Relaxed surfaces of OTi2Na2As2 (I4/mmm)

Miller indices refer to the conventional cell with roughly a = 4.1 Å, c = 15.3 Å. A slab's termination, or an adsorbate's site, needn't be the most stable one. Unless it was free, the lattice is the bulk crystal's, which may come from another functional.

A (316) slab (40 As, 40 Na, 20 O and 40 Ti atoms), relaxed in r2SCAN with the first 50 atoms held:
140
Lattice="11.5013 0 0 5.7415 19.0718 0 0 0 26.1844" pbc="T T F"
As 2.612 6.304 11.189
As 11.233 15.84 11.189
Ti 9.716 4.228 11.449
Ti 14.026 9.021 11.415
Ti 6.836 13.764 11.449
Ti 11.147 18.557 11.415
As 5.266 2.171 11.669
As 13.888 11.707 11.669
Na 5.414 7.237 11.894
Na 14.036 16.773 11.894
O 8.621 2.604 11.997
O 5.742 12.14 11.997
Na 8.948 7.508 12.099
Na 6.069 17.043 12.099
As 11.977 3.037 12.324
As 9.097 12.573 12.324
Ti 7.527 0.981 12.545
Ti 4.647 10.517 12.545
Ti 11.838 5.723 12.579
Ti 8.958 15.259 12.579
As 11.751 8.441 12.804
As 8.871 17.976 12.804
Na 3.25 3.994 13.047
Na 11.871 13.53 13.047
O 3.586 8.89 13.143
O 12.208 18.426 13.143
Na 6.803 4.249 13.24
Na 15.424 13.785 13.24
As 6.922 9.339 13.483
As 15.544 18.875 13.483
Ti 9.716 2.52 13.708
Ti 2.525 7.263 13.742
Ti 6.836 12.056 13.708
Ti 11.147 16.799 13.742
As 9.577 5.206 13.963
As 6.697 14.742 13.963
Na 1.104 0.736 14.188
Na 9.725 10.272 14.188
O 12.932 5.639 14.29
O 10.052 15.175 14.29
Na 4.638 1.007 14.392
Na 13.259 10.543 14.392
As 4.786 6.072 14.617
As 13.407 15.608 14.617
Ti 11.838 4.016 14.838
Ti 8.958 13.552 14.838
Ti 4.647 8.758 14.872
Ti 13.269 18.294 14.872
As 7.441 1.94 15.097
As 4.561 11.476 15.097
Na 11.836 1.581 7.532
Na 8.956 11.117 7.532
O 8.379 5.966 7.723
As 11.912 6.721 7.68
O 5.499 15.502 7.723
As 9.033 16.256 7.68
As 3.173 2.05 7.924
As 11.795 11.586 7.924
Ti 11.607 9.138 8.318
Ti 8.727 18.674 8.318
Ti 7.724 4.352 8.401
Ti 4.844 13.888 8.401
Na 3.061 7.588 8.504
Na 11.682 17.124 8.504
O 6.412 2.94 8.645
Na 6.987 7.655 8.613
O 15.033 12.476 8.645
Na 15.608 17.191 8.613
As 9.836 3.249 8.925
Ti 9.834 6.171 8.925
As 6.956 12.785 8.925
Ti 6.954 15.707 8.925
Ti 5.33 1.395 9.191
Ti 13.951 10.931 9.191
Na 12.64 4.294 9.43
Na 9.761 13.83 9.431
As 9.498 8.738 9.502
As 6.618 18.273 9.502
Na 4.595 4.332 9.735
O 12.944 9.132 9.686
Na 13.216 13.868 9.735
O 10.064 18.668 9.686
As 7.607 0.003 9.929
As 4.727 9.539 9.929
Ti 7.539 2.607 10.337
Ti 4.659 12.143 10.337
Ti 11.885 7.476 10.402
Ti 9.005 17.012 10.402
As 7.36 5.383 10.632
As 15.981 14.918 10.632
Na 10.397 0.956 10.8
O 10.748 5.865 10.797
Na 7.517 10.492 10.8
O 7.869 15.401 10.797
Na 2.468 1.28 10.993
Na 11.09 10.816 10.993
Na 7.601 6.971 15.305
Na 16.223 16.507 15.305
O 10.79 2.372 15.441
O 7.91 11.908 15.441
Na 11.145 7.25 15.509
Na 8.265 16.786 15.509
As 2.648 2.729 15.847
As 11.269 12.265 15.847
Ti 9.659 0.752 15.875
Ti 6.779 10.288 15.875
Ti 2.505 5.634 15.964
Ti 11.127 15.17 15.964
As 13.944 8.232 16.352
As 11.064 17.768 16.352
Na 5.451 3.912 16.594
O 5.736 8.665 16.597
Na 14.072 13.448 16.594
O 14.358 18.201 16.597
As 9.216 9.068 16.821
As 6.336 18.604 16.821
Na 8.854 3.971 16.908
Na 5.974 13.506 16.908
Ti 4.732 6.899 17.067
Ti 13.353 16.435 17.067
Ti 11.647 2.093 17.195
Ti 8.768 11.628 17.195
As 11.686 4.906 17.453
As 8.806 14.442 17.453
Na 3.202 0.415 17.63
Na 11.823 9.951 17.63
O 3.659 5.336 17.657
O 12.28 14.872 17.657
Na 7.002 0.676 17.809
Na 4.122 10.212 17.809
Ti 2.393 3.988 17.919
Ti 11.014 13.524 17.919
Ti 7.082 8.668 17.97
Ti 15.703 18.203 17.97
As 6.868 6.21 18.353
As 15.49 15.746 18.353
As 9.658 1.548 18.618
As 6.778 11.084 18.618
Na 9.701 6.642 18.789
Na 6.821 16.178 18.789

A (112) slab (16 As, 16 Na, 8 O and 16 Ti atoms), relaxed in r2SCAN with the first 24 atoms held:
56
Lattice="9.9612 0 0 -3.3254 9.3898 0 0 0 24.9451" pbc="T T F"
As 3.874 4.302 10.74
As -2.77 8.997 10.74
Na 2.94 1.442 11.076
Na 6.258 6.137 11.076
Ti -0.42 2.031 11.424
Ti 1.263 4.413 11.424
Ti 2.898 6.726 11.424
Ti 4.581 9.108 11.424
Na 6.202 2.657 11.816
Na -0.441 7.352 11.816
As -1.364 4.484 12.157
As 1.954 9.179 12.157
O 8.302 1.172 12.788
O 1.659 5.867 12.788
As 1.364 2.556 13.42
As 4.682 7.251 13.42
Na 3.759 4.383 13.76
Na -2.884 9.078 13.76
Ti 7.064 0.314 14.153
Ti 8.698 2.627 14.153
Ti 0.42 5.009 14.153
Ti 2.055 7.321 14.153
Na 3.703 0.903 14.501
Na 7.021 5.598 14.501
O 9.883 0.055 7.687
Na 5.246 3.332 7.692
O 3.24 4.75 7.687
Na -1.397 8.027 7.692
As 2.913 1.461 8.052
As 6.231 6.156 8.052
Ti 0.557 1.321 8.849
Ti 2.258 3.729 8.849
Ti 3.875 6.016 8.849
Ti 5.576 8.423 8.849
Na -1.331 4.46 9.126
Na 1.987 9.155 9.126
As 7.755 1.559 9.434
As 1.112 6.254 9.434
O 0.806 2.95 10.072
O 4.124 7.645 10.072
As 6.005 2.796 14.85
As -0.638 7.491 14.85
O -0.821 4.1 15.507
O 2.497 8.795 15.507
As 8.722 0.876 16.46
Na 1.276 2.618 16.504
As 2.079 5.571 16.46
Na 4.594 7.313 16.504
Ti 6.098 0.981 16.638
Ti 7.747 3.314 16.638
Ti -0.545 5.676 16.638
Ti 1.103 8.008 16.638
Na 4.486 3.869 17.689
Na -2.157 8.564 17.689
As 3.915 0.753 17.823
As 7.233 5.448 17.823

A (112) slab (16 As, 16 Na, 8 O and 16 Ti atoms, net moment 1.3 μB), relaxed in r2SCAN with the first 24 atoms held:
56
Lattice="9.9612 0 0 -3.3254 9.3898 0 0 0 24.9451" pbc="T T F"
As 3.874 4.302 10.74
As -2.77 8.997 10.74
Na 2.94 1.442 11.076
Na 6.258 6.137 11.076
Ti -0.42 2.031 11.424
Ti 1.263 4.413 11.424
Ti 2.898 6.726 11.424
Ti 4.581 9.108 11.424
Na 6.202 2.657 11.816
Na -0.441 7.352 11.816
As -1.364 4.484 12.157
As 1.954 9.179 12.157
O 8.302 1.172 12.788
O 1.659 5.867 12.788
As 1.364 2.556 13.42
As 4.682 7.251 13.42
Na 3.759 4.383 13.76
Na -2.884 9.078 13.76
Ti 7.064 0.314 14.153
Ti 8.698 2.627 14.153
Ti 0.42 5.009 14.153
Ti 2.055 7.321 14.153
Na 3.703 0.903 14.501
Na 7.021 5.598 14.501
O 9.89 0.05 7.684
Na 5.245 3.333 7.687
O 3.237 4.752 7.685
Na -1.389 8.022 7.704
As 2.92 1.461 8.059
As 6.234 6.15 8.059
Ti 0.56 1.321 8.844
Ti 2.256 3.73 8.848
Ti 3.873 6.018 8.848
Ti 5.578 8.421 8.844
Na -1.325 4.451 9.12
Na 1.998 9.153 9.12
As 7.76 1.556 9.43
As 1.112 6.254 9.438
O 0.803 2.951 10.07
O 4.122 7.647 10.07
As 6.002 2.798 14.82
As -0.649 7.499 14.82
O -0.839 4.117 15.497
O 2.474 8.806 15.497
As 2.07 5.577 16.43
As 8.697 0.894 16.461
Na 1.309 2.582 16.536
Na 4.639 7.294 16.536
Ti 6.062 0.984 16.609
Ti 7.732 3.347 16.609
Ti -0.552 5.73 16.646
Ti 1.05 7.997 16.646
Na 4.473 3.879 17.697
As 3.881 0.836 17.774
As 7.143 5.452 17.774
Na -2.115 8.535 17.808

A (301) slab (32 As, 32 Na, 16 O and 32 Ti atoms, net moment 0.4 μB), relaxed in r2SCAN with the first 44 atoms held:
112
Lattice="8.1304 0 0 -2.0324 22.9205 0 0 0 25.404" pbc="T T F"
As 0 9.719 10.656
As 4.065 9.746 10.654
Ti 2.063 7.94 10.814
Ti 6.067 7.941 10.815
As 4.065 6.135 10.975
As -0.001 6.162 10.973
Na 0 3.113 11.244
Na 4.065 3.099 11.245
O 0 0.36 11.489
Ti 2.032 0.364 11.52
O 4.065 0.36 11.489
Ti 6.098 0.357 11.459
Na 2.032 20.543 11.734
Na 6.098 20.529 11.734
As 2.032 17.507 12.004
As 6.098 17.479 12.006
Ti 0.03 15.7 12.164
Ti 4.035 15.701 12.165
As 2.033 13.895 12.325
As 6.097 13.923 12.323
Na 2.033 10.859 12.595
Na 6.098 10.873 12.594
O 2.032 8.121 12.839
Ti 4.065 8.117 12.809
O 6.098 8.121 12.839
Ti 0 8.124 12.869
Na 2.032 5.382 13.083
Na 6.098 5.368 13.084
As 2.032 2.347 13.353
As 6.098 2.319 13.355
Ti 0.03 0.54 13.514
Ti 4.035 0.541 13.514
As 0 21.655 13.675
As 4.065 21.683 13.673
Na 0 18.619 13.945
Na 4.065 18.633 13.944
O 0 15.881 14.189
Ti 2.033 15.878 14.159
O 4.065 15.881 14.189
Ti 6.097 15.884 14.219
Na 0 13.143 14.433
Na 4.065 13.129 14.434
As 0 10.107 14.703
As 4.065 10.079 14.705
O 2.032 22.843 7.44
O 6.099 22.83 7.44
Ti 2.035 0.066 7.704
Ti 6.095 0.067 7.697
Na 2.031 20.026 7.797
Na 6.1 20.104 7.768
As 6.098 17.121 7.917
As 2.032 17.026 7.972
As 6.098 13.582 8.231
Ti -0.145 15.364 8.199
Ti 4.21 15.365 8.198
As 2.031 13.682 8.269
O 2.031 7.706 8.743
O 6.101 7.722 8.738
Na 6.108 10.683 8.673
Na 2.021 10.759 8.685
Ti -0.004 7.777 8.962
Ti 4.061 7.778 8.972
Na 2.025 5.009 9.134
Na 6.104 5.004 9.135
As 2.032 2.01 9.256
As 6.099 2.014 9.252
Ti 0.002 0.215 9.461
Ti 4.063 0.214 9.461
As 0.002 21.283 9.574
As 4.063 21.277 9.57
Na -0.005 18.22 9.877
Na 4.07 18.22 9.877
O -0.006 15.529 10.14
Ti 2.032 15.534 10.081
O 4.07 15.529 10.14
Ti 6.098 15.531 10.169
Na -0.002 12.841 10.366
Na 4.066 12.852 10.359
Ti 2.026 8.305 14.884
Ti 6.104 8.304 14.883
As 0 6.513 15.101
As 4.064 6.515 15.088
Na 0.002 3.397 15.329
Na 4.063 3.401 15.326
O -0.004 0.715 15.537
O 4.069 0.717 15.537
Ti 6.097 0.703 15.509
Ti 2.032 0.694 15.667
Na 2.041 20.848 15.778
Na 6.091 20.861 15.79
Ti -0.061 15.946 16.136
Ti 4.123 15.942 16.134
As 2.031 17.729 16.185
As 6.098 17.771 16.191
As 2.033 14.349 16.384
As 6.096 14.272 16.4
Na 6.096 11.32 16.513
Na 2.033 11.371 16.494
Ti 0.001 8.505 16.724
Ti 4.059 8.494 16.709
Na 2.034 5.49 17.031
Na 6.095 5.565 17.041
O 2.019 8.563 16.956
O 6.111 8.559 16.957
As 2.032 2.565 17.411
As 6.097 2.661 17.444
Ti 4.231 0.861 17.48
Ti 7.962 0.865 17.481
As 4.065 22.019 17.736
As 0.003 22.11 17.688
Na 0.019 19.114 17.822
Na 4.045 19.052 17.849
